Relaxed point defects in TaRbW4S10 (Amm2)

Each is one defect in a periodic cell, named by the atoms that it adds and removes. Nearby atoms may have rearranged, and its site needn't be the most stable one. Unless it was free, the lattice is the bulk crystal's, which may come from another functional.

Ta in place of one Rb atom (Rb2S30Ta4W12, charge +1, atomic moments summing to 2.1 μB), loosely relaxed in r2SCAN+rVV10:
48
Lattice="8.5352 0 5.5532 0 8.0093 8.3298 0 -8.0093 8.3298" pbc="T T T"
S 1.673 -0.001 1.954
W 0.043 -1.648 2.762
W 0.039 1.647 2.762
S 1.575 -1.665 4.633
S 1.573 1.66 4.63
Rb 4.283 0.007 5.549
W 0.015 -3.244 5.574
Ta 0.015 -0.002 5.556
W 0.014 3.24 5.576
S 1.56 -3.188 7.418
S 7.037 -0.002 7.444
S 1.561 3.178 7.417
S 1.552 -0.005 7.461
W 0.024 -4.78 8.372
W 0.028 4.777 8.369
S 1.587 -4.778 10.192
S 6.992 -4.824 10.194
S 7.009 -1.659 10.155
S 1.546 -1.641 10.166
S 1.545 1.636 10.165
S 7.008 1.656 10.157
S 1.587 4.77 10.193
S 6.992 4.82 10.193
Rb 4.284 0.011 11.046
W -0.001 -3.218 11.119
S 1.564 -3.198 12.948
S 1.563 3.19 12.948
S 7.025 -6.383 12.963
S 6.986 -3.223 12.962
S 1.582 -0.003 12.979
S 6.97 -0.003 12.991
S 6.988 3.218 12.965
S 7.024 6.376 12.96
W 0.022 -1.594 13.869
W 8.52 -1.621 13.889
W 0.022 1.591 13.87
W 8.519 1.616 13.888
S 6.989 -4.81 15.739
S 1.641 -1.695 15.7
S 6.948 -1.638 15.734
S 6.948 1.633 15.734
S 1.646 1.692 15.701
S 6.991 4.809 15.736
Ta 3.063 -0.005 16.641
Ta 0.04 -0.004 16.67
Ta 8.522 -0.002 16.664
W 8.532 3.214 16.671
S 6.961 -0.003 18.553

Ta in place of one Rb atom (Rb2S30Ta4W12, charge -1, atomic moments summing to 1.9 μB), loosely relaxed in r2SCAN+rVV10:
48
Lattice="8.5352 0 5.5532 0 8.0093 8.3298 0 -8.0093 8.3298" pbc="T T T"
S 1.744 -0.011 1.924
W 0.036 -1.639 2.751
S 1.569 -1.661 4.628
S 1.54 1.662 4.595
Rb 4.271 0.036 5.418
Ta 0.006 -0.002 5.547
W 0.016 -3.246 5.581
S 1.545 -3.21 7.439
S 1.555 -0.009 7.45
S 7.016 -0.009 7.424
S 1.56 3.182 7.404
W 8.522 1.662 8.278
W 0.02 4.774 8.363
S 1.583 -4.791 10.193
S 7.005 -4.827 10.198
S 7.004 -1.66 10.159
S 1.546 -1.644 10.174
S 1.56 1.635 10.168
S 6.982 1.649 10.159
S 1.591 4.786 10.18
S 6.977 4.822 10.194
Rb 4.283 -0.007 11.094
W 0.011 3.217 11.122
W 8.53 3.237 11.126
S 7.029 -6.389 12.964
S 1.556 -3.207 12.95
S 6.978 -3.217 12.96
S 1.592 -0.014 12.995
S 6.975 -0.001 12.995
S 1.575 3.194 12.956
S 6.98 3.208 12.969
S 7.024 6.383 12.966
W 0.016 -1.604 13.876
W 8.52 -1.621 13.893
W 0.037 1.589 13.889
W 8.53 1.615 13.888
W 8.525 -4.793 13.961
S 6.944 -4.787 15.747
S 1.636 -1.684 15.712
S 6.946 -1.623 15.739
S 6.964 1.639 15.737
S 1.723 1.678 15.72
S 6.994 4.805 15.744
W 8.521 -3.219 16.673
Ta 0.069 0.002 16.677
Ta 3.112 -0.004 16.673
Ta 8.527 0.003 16.675
S 6.972 0.008 18.561

Ta in place of one Rb atom (Rb2S30Ta4W12, charge -3, atomic moments summing to 1.8 μB), loosely relaxed in r2SCAN+rVV10:
48
Lattice="8.5352 0 5.5532 0 8.0093 8.3298 0 -8.0093 8.3298" pbc="T T T"
S 1.762 0.013 1.972
W 0.022 1.616 2.761
S 1.537 -1.672 4.604
S 1.556 1.665 4.631
Rb 4.273 -0.013 5.309
Ta 0.002 -0.002 5.547
S 1.569 -3.198 7.412
S 1.565 0 7.443
S 7.005 -0.003 7.412
S 1.544 3.213 7.428
W 8.517 -1.659 8.287
W 0.031 -4.797 8.356
S 1.588 -4.811 10.19
S 6.979 -4.829 10.195
S 6.976 -1.659 10.17
S 1.561 -1.648 10.171
S 1.556 1.641 10.171
S 6.983 1.648 10.165
S 1.592 4.801 10.192
S 6.981 4.82 10.186
W 8.532 -3.248 11.144
W 8.533 3.244 11.132
Rb 4.281 0.024 11.159
S 7.032 -6.402 12.966
S 1.542 -3.173 12.964
S 6.982 -3.222 12.969
S 1.598 -0.007 12.998
S 6.979 -0.005 12.999
S 1.537 3.165 12.965
S 6.976 3.213 12.962
S 7.042 6.393 12.969
W 8.533 -1.624 13.888
W 8.528 1.618 13.889
W 8.526 4.789 13.97
S 6.983 -4.817 15.729
S 1.824 -1.665 15.722
S 6.956 -1.64 15.727
S 6.959 1.63 15.728
S 1.755 1.685 15.713
S 6.944 4.783 15.747
W 8.53 -3.227 16.666
Ta 0.1 0.005 16.685
Ta 8.527 -0.002 16.673
Ta 3.07 0.051 16.721
W 8.526 3.221 16.671
S 6.928 -0.005 18.518
W 8.52 -1.547 19.41
W 8.518 1.541 19.418

Ta in place of one S atom (Rb3S29Ta4W12, charge -1), loosely relaxed in r2SCAN+rVV10:
48
Lattice="8.5352 0 5.5532 0 8.0093 8.3298 0 -8.0093 8.3298" pbc="T T T"
S 1.625 0.079 1.86
W 0.063 1.701 2.705
W 0.062 -1.596 2.757
S 1.625 -1.633 4.59
S 1.605 1.742 4.574
W 0.055 -3.22 5.537
Ta 0.078 0.03 5.536
Rb 4.275 0.023 5.565
Ta 8.531 0.007 5.572
W 0.007 3.264 5.642
S 1.624 -3.259 7.391
S 1.635 -0.007 7.442
S 7.014 0.035 7.475
S 1.588 3.187 7.454
W 0.056 -1.651 8.244
W 0.052 1.583 8.351
W 0.024 4.76 8.388
Ta 1.64 -4.262 9.892
S 7.056 -1.615 10.146
S 7.048 1.671 10.147
S 7.013 -4.802 10.162
S 1.589 -1.805 10.17
S 1.592 1.589 10.199
S 1.605 4.797 10.193
S 6.838 4.772 10.382
Ta 0.023 -0.072 11.125
Rb 4.332 0.075 11.101
W 0.04 3.206 11.119
S 6.881 -6.469 12.877
S 6.961 -3.133 12.85
S 1.571 -0.052 13.023
S 7.036 -0.006 12.976
S 1.579 3.153 12.951
S 7.004 3.161 13.035
S 6.983 6.343 13.014
S 1.59 -3.209 13.081
W 8.427 -4.813 13.674
S 7.023 -4.761 15.681
S 7.027 -1.703 15.677
S 1.553 1.612 15.699
S 7.023 1.6 15.744
S 1.547 -1.653 15.755
S 7.021 4.813 15.772
Rb 4.298 -0.121 16.543
W 8.457 -3.225 16.951
S 6.966 -0.034 18.525
W 8.528 1.567 19.422
W 8.512 -1.65 19.478

Ta in place of one S atom (Rb3S29Ta4W12, charge -3, atomic moments summing to 1.2 μB), relaxed in r2SCAN+rVV10:
48
Lattice="8.5352 0 5.5532 0 8.0093 8.3298 0 -8.0093 8.3298" pbc="T T T"
S 1.628 0.015 1.919
W 0.019 1.638 2.723
W 0.046 -1.62 2.762
S 1.577 -1.614 4.615
S 1.529 1.702 4.625
Rb 4.269 0.114 5.529
W 0.045 -3.249 5.555
S 1.664 -3.169 7.421
S 1.56 0.04 7.403
S 1.565 3.205 7.433
S 7.004 -0.003 7.453
W 0.067 -4.799 8.229
Ta 0.062 -7.988 8.356
W 0.025 4.788 8.377
Ta 1.58 -2.309 9.832
S 1.595 -4.752 10.119
S 7.014 -1.666 10.143
S 1.594 1.56 10.135
S 6.975 1.695 10.129
S 7.049 -4.834 10.151
S 1.608 4.796 10.183
S 6.81 4.857 10.374
Rb 4.301 0.046 11
Ta 0.071 -0.107 11.061
Ta 8.511 0.047 11.094
W 0.056 3.195 11.097
W 8.495 3.297 11.207
S 7.033 -6.395 12.893
S 6.96 -3.272 12.871
S 1.627 3.184 12.924
S 1.579 -3.214 13.034
S 1.611 -0.084 12.95
S 6.847 0.128 12.955
S 6.959 3.231 13.041
S 7.01 6.404 13.007
W 8.438 -1.561 13.628
W 0.004 -1.645 13.919
W 0.074 1.59 13.852
W 8.529 1.627 13.873
S 6.989 -4.85 15.621
S 7.09 -1.774 15.671
S 1.586 -1.647 15.742
S 1.657 1.606 15.679
S 7.027 1.586 15.747
S 7.019 4.788 15.759
Rb 4.367 -0.164 16.582
W 8.406 -3.418 16.958
S 7.032 -0.016 18.522

Ta in place of one S atom (Rb3S29Ta4W12, charge +2, atomic moments summing to 0.8 μB), loosely relaxed in r2SCAN+rVV10:
48
Lattice="8.5352 0 5.5532 0 8.0093 8.3298 0 -8.0093 8.3298" pbc="T T T"
S 1.585 0.076 1.881
W 0.013 1.728 2.725
W 0.062 -1.619 2.771
S 1.606 -1.67 4.624
S 1.596 1.708 4.559
Ta 0.068 0.009 5.542
W 0.029 -3.255 5.571
Rb 4.283 -0.032 5.58
W 0.013 3.227 5.567
S 1.592 3.189 7.398
S 1.595 -3.245 7.475
S 1.61 -0.021 7.459
S 7.024 0.015 7.48
W 0.024 -1.636 8.328
W 0.06 1.6 8.342
Ta 0.002 7.996 8.339
W 0.041 4.76 8.36
Ta 1.798 -4.344 9.79
S 7.012 -4.809 10.171
S 1.641 -1.815 10.163
S 7.046 -1.647 10.162
S 1.61 1.621 10.185
S 7.026 1.639 10.152
S 1.618 4.804 10.18
S 6.921 4.783 10.263
Ta 0.052 -0.033 11.123
Rb 4.326 0.094 11.148
W 0.059 3.222 11.13
S 6.92 -6.459 12.904
S 1.541 -3.239 12.925
S 6.927 -3.12 12.909
S 1.585 -0.017 13.04
S 7.043 0.006 12.991
S 1.605 3.186 12.973
S 7.023 3.172 12.991
S 7.003 6.326 12.962
W 8.354 -4.781 13.85
W 0.007 -1.649 13.882
W 0.025 1.631 13.899
S 6.85 -4.807 15.732
S 1.565 -1.663 15.719
S 6.984 -1.619 15.696
S 7.042 1.624 15.746
S 1.541 1.679 15.826
S 7.03 4.804 15.752
Rb 4.287 -0.136 16.61
W 8.416 -3.25 16.704
S 7.018 0 18.542

Ta in place of one S atom (Rb3S29Ta4W12, charge -2, atomic moments summing to 0.5 μB), relaxed in r2SCAN+rVV10:
48
Lattice="8.5352 0 5.5532 0 8.0093 8.3298 0 -8.0093 8.3298" pbc="T T T"
S 1.625 0.086 1.863
W 0.062 1.688 2.716
W 0.062 -1.593 2.753
S 1.624 -1.631 4.591
S 1.602 1.745 4.577
W 0.055 -3.223 5.535
Ta 0.075 0.033 5.539
Rb 4.267 0.039 5.555
Ta 8.53 0.01 5.573
W 0.007 3.27 5.654
S 1.63 -3.257 7.388
S 1.636 -0.007 7.442
S 7.007 0.04 7.477
S 1.595 3.191 7.458
W 0.056 -1.65 8.246
W 0.056 1.585 8.353
W 0.027 4.761 8.394
Ta 1.593 -4.257 9.873
S 7.06 -1.617 10.144
S 7.015 -4.809 10.157
S 1.582 -1.805 10.171
S 1.598 1.586 10.201
S 7.039 1.675 10.154
S 1.61 4.8 10.196
S 6.816 4.763 10.401
Ta 0.026 -0.083 11.115
Rb 4.321 -0.03 11.074
W 0.045 3.206 11.119
S 6.96 -3.137 12.845
S 6.874 -6.485 12.863
S 1.581 3.147 12.95
S 1.571 -0.065 13.018
S 7.036 -0.005 12.976
S 7.005 3.162 13.042
S 6.976 6.342 13.033
S 1.599 -3.196 13.097
W 8.441 -4.84 13.611
S 7.105 -4.727 15.661
S 7.01 -1.687 15.675
S 1.564 1.592 15.67
S 7.03 1.601 15.743
S 1.551 -1.647 15.767
S 7.023 4.811 15.776
Rb 4.295 -0.044 16.574
W 8.448 -3.163 17.001
S 6.962 -0.046 18.52
W 8.527 1.551 19.407
W 8.502 -1.658 19.502

Ta in place of one S atom (Rb3S29Ta4W12, charge -4, atomic moments summing to 0.5 μB), loosely relaxed in r2SCAN+rVV10:
48
Lattice="8.5352 0 5.5532 0 8.0093 8.3298 0 -8.0093 8.3298" pbc="T T T"
S 1.646 0.001 1.917
W 0.018 1.62 2.691
W 0.049 -1.627 2.765
S 1.582 -1.601 4.62
S 1.517 1.72 4.613
Rb 4.263 0.122 5.528
W 0.05 -3.236 5.555
S 1.657 -3.161 7.421
S 1.564 0.049 7.393
S 1.579 3.203 7.447
S 6.992 -0.017 7.452
W 0.067 -4.822 8.217
Ta 0.064 -7.981 8.363
W 0.025 4.782 8.388
Ta 1.522 -2.319 9.839
S 1.593 -4.755 10.108
S 7.014 -1.659 10.144
S 1.603 1.559 10.135
S 6.983 1.718 10.115
S 7.057 -4.836 10.156
S 1.618 4.795 10.185
S 6.799 4.861 10.39
Rb 4.304 0.027 10.969
Ta 0.075 -0.096 11.064
Ta 8.507 0.063 11.091
W 0.058 3.2 11.094
W 8.491 3.309 11.24
S 7.024 -6.408 12.887
S 6.962 -3.268 12.867
S 1.621 -0.091 12.947
S 6.829 0.141 12.949
S 1.627 3.181 12.928
S 1.592 -3.214 13.043
S 7.014 6.407 13.013
S 6.942 3.233 13.059
W 8.431 -1.538 13.605
W 0.004 -1.655 13.915
W 0.076 1.574 13.86
W 8.527 1.626 13.874
S 6.996 -4.847 15.614
S 7.115 -1.778 15.669
S 1.587 -1.645 15.749
S 1.67 1.595 15.673
S 7.024 1.59 15.751
S 7.016 4.79 15.762
Rb 4.376 -0.178 16.573
W 8.404 -3.423 16.989
S 7.029 -0.025 18.525

W in place of one Rb atom (Rb2S30Ta3W13, charge +1, atomic moments summing to 1.7 μB), loosely relaxed in r2SCAN+rVV10:
48
Lattice="8.5352 0 5.5532 0 8.0093 8.3298 0 -8.0093 8.3298" pbc="T T T"
S 1.656 0.015 1.889
W 0.049 -1.652 2.739
W 0.023 1.648 2.736
S 1.586 -1.667 4.609
S 1.569 1.656 4.599
Ta 0.025 -0.009 5.542
Rb 4.28 0.016 5.507
W 0.03 -3.25 5.56
W 0.015 3.232 5.561
S 1.564 -3.204 7.413
S 1.569 -0.013 7.444
S 7.012 -0.014 7.442
S 1.566 3.174 7.4
W 0.002 1.606 8.322
W 0.009 -4.787 8.37
W 0.021 4.766 8.358
S 7.023 -1.665 10.144
S 1.579 -4.79 10.175
S 7.012 -4.828 10.18
S 1.557 -1.651 10.156
S 1.565 1.628 10.153
S 7.006 1.644 10.152
S 1.594 4.772 10.172
S 6.994 4.813 10.177
W 0.002 -3.225 11.104
Ta 0.003 -0.007 11.102
Rb 4.295 -0.015 11.051
W 0.018 3.209 11.106
S 7.006 -6.374 12.934
S 1.565 -3.209 12.933
S 6.992 -3.215 12.941
S 1.583 3.185 12.94
S 6.998 6.348 12.935
S 1.593 -0.014 12.978
S 6.985 -0.008 12.98
S 6.992 3.198 12.955
W 0.024 -1.605 13.859
W 8.534 -1.625 13.875
W 0.04 1.586 13.866
Ta 8.514 7.994 13.874
S 6.972 -4.804 15.73
S 1.613 -1.704 15.697
S 6.963 -1.638 15.719
S 6.971 1.63 15.723
S 1.642 1.678 15.73
S 6.996 4.794 15.733
W 2.926 -0.006 16.628
S 6.976 -0.003 18.541

W in place of one Rb atom (Rb2S30Ta3W13, charge +3, atomic moments summing to 1.8 μB), loosely relaxed in r2SCAN+rVV10:
48
Lattice="8.5352 0 5.5532 0 8.0093 8.3298 0 -8.0093 8.3298" pbc="T T T"
S 1.574 -0.002 1.861
S 1.54 -1.648 4.608
S 1.538 1.647 4.608
Rb 4.247 0.009 5.539
S 1.516 -3.182 7.398
S 1.526 -0.001 7.446
S 6.972 -0.003 7.434
S 1.516 3.178 7.398
W 8.531 -1.612 8.314
W 8.533 1.605 8.316
S 6.964 -1.644 10.143
S 6.964 1.641 10.142
S 1.531 -4.8 10.177
S 6.937 -4.784 10.183
S 1.508 -1.658 10.157
S 1.507 1.659 10.153
S 1.533 4.795 10.178
S 6.935 4.779 10.181
Rb 4.24 0.018 11.026
W 8.509 -3.224 11.098
Ta 0.024 0.001 11.108
Ta 8.512 -0.001 11.094
W 8.505 3.223 11.101
S 1.538 -3.216 12.948
S 6.953 -3.209 12.932
S 1.542 3.21 12.947
S 6.948 3.207 12.936
S 6.966 -6.351 12.952
S 1.517 -0.005 13.014
S 6.923 -0.002 12.963
S 6.965 6.346 12.954
W 8.515 -4.769 13.887
W 8.479 -1.595 13.865
W 8.478 1.592 13.861
W 8.514 4.766 13.892
Ta 8.526 8.006 13.875
S 6.964 -4.838 15.728
S 1.539 -1.659 15.71
S 6.904 -1.678 15.708
S 1.542 1.649 15.708
S 6.905 1.679 15.708
S 6.96 4.832 15.729
W 8.493 -3.239 16.683
W 5.649 -0.002 16.667
W 8.492 3.237 16.689
S 6.931 0 18.591
W 8.498 -1.66 19.419
W 8.502 1.655 19.419

W in place of one Rb atom (Rb2S30Ta3W13, charge -1, atomic moments summing to 1.6 μB), loosely relaxed in r2SCAN+rVV10:
48
Lattice="8.5352 0 5.5532 0 8.0093 8.3298 0 -8.0093 8.3298" pbc="T T T"
S 1.707 0.002 1.911
W 0.027 -1.639 2.744
W 0.01 1.64 2.746
S 1.563 -1.663 4.61
S 1.555 1.647 4.604
Rb 4.285 0.01 5.426
Ta 0.003 -0.009 5.545
W 0.01 -3.246 5.564
W 0.002 3.225 5.565
S 1.548 -3.191 7.415
S 1.554 -0.012 7.443
S 7.021 -0.007 7.413
S 1.549 3.161 7.405
W 0.01 4.757 8.359
S 6.996 -1.661 10.148
S 1.577 -4.8 10.181
S 6.999 -4.834 10.187
S 1.554 -1.651 10.158
S 1.556 1.632 10.156
S 6.986 1.64 10.155
S 1.583 4.786 10.176
S 6.992 4.819 10.187
Ta 0 -0.008 11.107
Rb 4.282 -0.004 11.111
W 0.004 3.213 11.109
S 1.563 -3.219 12.935
S 6.972 -3.214 12.944
S 1.571 3.194 12.936
S 7.042 6.376 12.948
S 7.059 -6.403 12.954
S 1.597 -0.011 12.983
S 6.968 -0.01 12.988
S 6.973 3.196 12.952
W 8.534 -4.771 13.931
W 0.035 -1.608 13.863
W 8.518 -1.624 13.88
W 0.039 1.588 13.862
W 8.519 1.604 13.88
S 6.972 -4.804 15.738
S 1.752 -1.832 15.657
S 6.957 -1.64 15.73
S 6.959 1.627 15.733
S 1.781 1.817 15.677
S 6.985 4.799 15.732
W 2.801 -0.01 16.536
W 8.534 -3.227 16.664
Ta 0.089 -0.028 16.668
S 6.988 -0.006 18.55

W in place of one Rb atom (Rb2S30Ta3W13, charge -3, atomic moments summing to 1.4 μB), loosely relaxed in r2SCAN+rVV10:
48
Lattice="8.5352 0 5.5532 0 8.0093 8.3298 0 -8.0093 8.3298" pbc="T T T"
S 1.817 -0.014 1.995
W 0.003 1.628 2.723
S 1.541 -1.677 4.596
S 1.541 1.657 4.597
Rb 4.272 -0.011 5.287
Ta 0 -0.01 5.534
S 1.555 -3.213 7.406
S 1.567 -0.009 7.426
S 7.003 -0.011 7.4
S 1.553 3.194 7.4
W 8.528 -1.655 8.281
W 0.011 -4.801 8.366
W 0.004 4.768 8.375
S 6.979 1.637 10.149
S 1.592 -4.82 10.171
S 6.984 -4.829 10.18
S 1.561 -1.656 10.16
S 6.978 -1.659 10.156
S 1.563 1.636 10.155
S 1.587 4.798 10.171
S 6.978 4.81 10.176
W 8.533 -3.252 11.12
Ta 0.004 -0.005 11.109
Rb 4.278 0.014 11.135
W 8.528 3.232 11.115
S 1.553 -3.2 12.949
S 1.549 3.174 12.945
S 7.03 -6.4 12.954
S 6.981 -3.22 12.951
S 1.596 -0.015 12.998
S 6.979 -0.009 12.987
S 6.973 3.2 12.951
S 7.051 6.389 12.962
W 0.001 -1.593 13.854
W 8.533 -1.626 13.873
W 0.004 1.569 13.864
W 8.532 1.611 13.872
S 6.973 -4.809 15.726
S 1.784 -1.71 15.694
S 6.967 -1.639 15.721
S 6.967 1.623 15.719
S 1.784 1.705 15.677
S 6.966 4.788 15.731
W 8.534 -3.235 16.662
Ta 0.104 0.016 16.676
W 2.871 0.02 16.694
W 8.533 3.215 16.656
S 6.961 -0.007 18.526

W in place of one Rb atom (Rb2S30Ta3W13, charge +2, atomic moments summing to 2.6 μB), relaxed in r2SCAN+rVV10:
48
Lattice="8.5352 0 5.5532 0 8.0093 8.3298 0 -8.0093 8.3298" pbc="T T T"
S 1.664 -0.007 1.95
W 0.047 -1.665 2.743
W 0.044 1.65 2.742
S 1.578 -1.677 4.619
S 1.577 1.659 4.614
Ta 0.023 -0.008 5.543
Rb 4.28 0.004 5.541
W 0.023 -3.257 5.563
Ta 8.514 -0.011 5.551
W 0.022 3.239 5.563
S 1.566 -3.195 7.407
S 1.56 -0.012 7.445
S 7.025 -0.01 7.448
S 1.567 3.173 7.405
W 0.03 -4.79 8.361
W 0.032 4.772 8.362
S 7.02 -1.671 10.141
S 1.552 -1.646 10.15
S 1.552 1.627 10.149
S 7.018 1.654 10.142
S 1.59 -4.777 10.179
S 6.999 -4.836 10.182
S 1.59 4.755 10.181
S 7 4.819 10.18
Rb 4.294 -0.002 11.027
W 0.005 -3.222 11.102
W 0.004 3.204 11.103
S 7.013 -6.379 12.941
S 1.569 -3.2 12.933
S 1.57 3.18 12.933
S 7.01 6.358 12.94
S 6.994 -3.23 12.951
S 1.587 -0.009 12.956
S 6.979 -0.009 12.975
S 6.995 3.211 12.953
W 0.027 -1.59 13.855
W 8.529 -1.627 13.874
W 0.028 1.575 13.856
W 8.529 1.609 13.873
S 6.987 -4.81 15.726
S 1.637 -1.699 15.688
S 6.956 -1.646 15.715
S 6.956 1.628 15.715
S 1.659 1.696 15.683
S 6.989 4.794 15.725
W 2.904 -0.004 16.642
Ta 8.525 -0.009 16.645
S 6.962 -0.009 18.535

W in place of one Rb atom (Rb2S30Ta3W13, charge -2, atomic moments summing to 2.3 μB), loosely relaxed in r2SCAN+rVV10:
48
Lattice="8.5352 0 5.5532 0 8.0093 8.3298 0 -8.0093 8.3298" pbc="T T T"
S 1.774 -0.084 2.052
W 0.042 1.594 2.739
S 1.544 -1.686 4.616
S 1.563 1.649 4.617
Rb 4.277 -0.02 5.339
Ta 0.007 -0.013 5.543
W 0.011 3.232 5.564
S 1.566 -3.203 7.389
S 1.569 -0.008 7.435
S 7.007 -0.014 7.415
S 1.561 3.2 7.407
W 0.041 -4.806 8.329
W 8.529 -1.663 8.312
W 0.004 -1.631 8.319
W 0.009 4.78 8.364
S 7.003 1.642 10.14
S 1.603 -4.826 10.165
S 6.965 -4.824 10.169
S 1.569 -1.657 10.155
S 6.97 -1.658 10.168
S 1.555 1.634 10.155
S 1.571 4.786 10.177
S 6.998 4.806 10.171
W 8.529 -3.253 11.116
W 0.019 -3.241 11.107
Rb 4.28 0.034 11.125
S 7.023 -6.392 12.941
S 1.542 3.185 12.923
S 6.983 3.204 12.945
S 1.572 -3.201 12.951
S 6.99 -3.232 12.963
S 1.581 -0.009 12.981
S 6.983 -0.012 12.99
S 7.039 6.386 12.951
W 0.016 -1.6 13.861
W 8.533 1.613 13.871
S 1.74 1.73 15.591
S 7.016 -4.832 15.718
S 6.975 -1.66 15.718
S 1.711 -1.647 15.725
S 6.957 1.615 15.71
S 6.963 4.79 15.718
Ta 0.075 0.021 16.673
Ta 8.533 -0.014 16.65
W 2.841 0.106 16.738
W 8.518 3.21 16.65
S 6.961 -0.021 18.523
W 8.531 1.59 19.392

W in place of one Rb atom (Rb2S30Ta3W13, charge -4, atomic moments summing to 0.6 μB), relaxed in r2SCAN+rVV10:
48
Lattice="8.5352 0 5.5532 0 8.0093 8.3298 0 -8.0093 8.3298" pbc="T T T"
S 1.824 -0.013 1.965
S 1.543 -1.67 4.593
S 1.535 1.655 4.588
Rb 4.265 -0.006 5.257
S 1.554 -3.218 7.405
S 1.571 -0.007 7.427
S 6.998 -0.014 7.391
S 1.554 3.197 7.399
W 8.526 -1.653 8.283
W 0.001 -1.623 8.325
W 0.001 1.613 8.322
W 8.528 1.627 8.268
W 0.005 -4.811 8.363
W 0.007 4.777 8.377
S 6.974 1.634 10.149
S 1.592 -4.824 10.169
S 6.985 -4.829 10.181
S 1.568 -1.653 10.164
S 6.971 -1.656 10.156
S 1.568 1.635 10.161
S 1.595 4.806 10.175
S 6.974 4.81 10.173
W 8.533 -3.249 11.114
Ta 0.004 -0.006 11.115
Ta 8.534 -0.011 11.087
W 0.002 3.218 11.106
W 8.527 3.235 11.109
Rb 4.276 0.018 11.185
S 1.559 -3.205 12.946
S 6.981 -3.216 12.95
S 1.559 3.18 12.948
S 7.011 -6.393 12.954
S 1.592 -0.02 13.009
S 6.982 -0.007 12.992
S 6.973 3.201 12.95
S 7.032 6.382 12.964
W 0.005 -1.615 13.871
W 0.012 1.584 13.884
S 6.966 -4.804 15.725
S 1.79 -1.708 15.696
S 6.969 -1.635 15.724
S 6.97 1.622 15.724
S 1.789 1.695 15.685
S 6.962 4.787 15.732
Ta 0.089 0.008 16.648
W 8.534 -3.233 16.659
W 2.895 0.004 16.663
S 6.966 -0.01 18.539

W in place of one S atom (Rb3S29Ta3W13, charge -2, atomic moments summing to 1.5 μB), loosely relaxed in r2SCAN+rVV10:
48
Lattice="8.5352 0 5.5532 0 8.0093 8.3298 0 -8.0093 8.3298" pbc="T T T"
S 1.596 0.069 1.863
W 0.064 1.697 2.708
W 0.034 -1.602 2.761
S 1.602 -1.645 4.594
S 1.589 1.732 4.572
W 0.029 -3.227 5.549
Ta 0.06 0.024 5.537
Rb 4.247 0.009 5.573
Ta 8.498 0.002 5.566
S 1.633 -3.256 7.398
S 1.621 0.014 7.438
S 1.565 3.194 7.445
S 6.992 0.047 7.487
W 0.063 -1.627 8.266
W 0.031 1.592 8.351
W 1.429 -4.192 9.824
S 7.029 1.66 10.136
S 6.985 -4.801 10.165
S 1.595 -1.753 10.182
S 7.033 -1.623 10.157
S 1.572 1.603 10.2
S 1.577 4.797 10.191
S 6.803 4.764 10.383
Rb 4.304 0.021 11.096
W 0.011 3.209 11.119
W 8.52 3.255 11.184
S 6.832 -6.502 12.852
S 6.966 -3.147 12.88
S 1.534 -0.066 13.011
S 7.026 -0.01 12.976
S 1.546 3.145 12.955
S 6.982 3.157 13.023
S 6.942 6.337 13.028
S 1.557 -3.192 13.09
W 8.424 -4.89 13.635
W 8.531 4.761 13.937
S 7.049 -4.751 15.669
S 6.995 -1.674 15.671
S 1.53 1.568 15.651
S 6.994 1.613 15.736
S 1.522 -1.651 15.761
S 6.991 4.813 15.771
Rb 4.262 -0.039 16.575
Ta 8.532 -0.064 16.66
W 8.436 -3.165 16.966
S 6.93 -0.051 18.508
W 8.49 1.543 19.399
W 8.472 -1.651 19.497

W in place of one S atom (Rb3S29Ta3W13, charge -4), loosely relaxed in r2SCAN+rVV10:
48
Lattice="8.5352 0 5.5532 0 8.0093 8.3298 0 -8.0093 8.3298" pbc="T T T"
S 1.648 0.006 1.919
W 0.019 1.632 2.688
W 0.058 -1.625 2.769
S 1.595 -1.585 4.621
S 1.508 1.728 4.609
Rb 4.271 0.151 5.5
W 0.076 -3.212 5.574
S 1.708 -3.156 7.444
S 7.002 -0.014 7.45
S 1.562 0.08 7.363
S 1.566 3.209 7.441
W 0.124 -4.854 8.25
Ta 0.074 -7.976 8.359
W 0.023 4.788 8.389
W 1.284 -2.404 9.813
S 1.697 -4.8 10.104
S 7.03 -1.67 10.148
S 1.603 1.56 10.132
S 6.964 1.71 10.1
S 7.083 -4.816 10.178
S 1.622 4.798 10.183
S 6.786 4.861 10.407
Rb 4.235 -0.207 10.874
Ta 0.095 -0.121 11.054
Ta 8.503 0.07 11.071
W 0.072 3.203 11.108
W 8.47 3.294 11.244
S 7.039 -6.392 12.89
S 7.02 -3.25 12.905
S 1.627 -0.092 12.948
S 6.808 0.158 12.924
S 1.641 3.194 12.94
S 1.549 -3.221 13.044
S 7.014 6.417 13.019
S 6.935 3.24 13.072
W 8.451 -1.468 13.644
W 0.095 1.579 13.866
W 8.521 1.631 13.864
S 7.006 -4.853 15.613
S 7.05 -1.743 15.675
S 1.587 -1.647 15.744
S 1.696 1.58 15.66
S 7.043 1.585 15.766
S 7.026 4.789 15.773
Rb 4.36 -0.125 16.603
W 8.377 -3.396 16.976
S 7.039 -0.008 18.518
W 8.531 -1.641 19.472
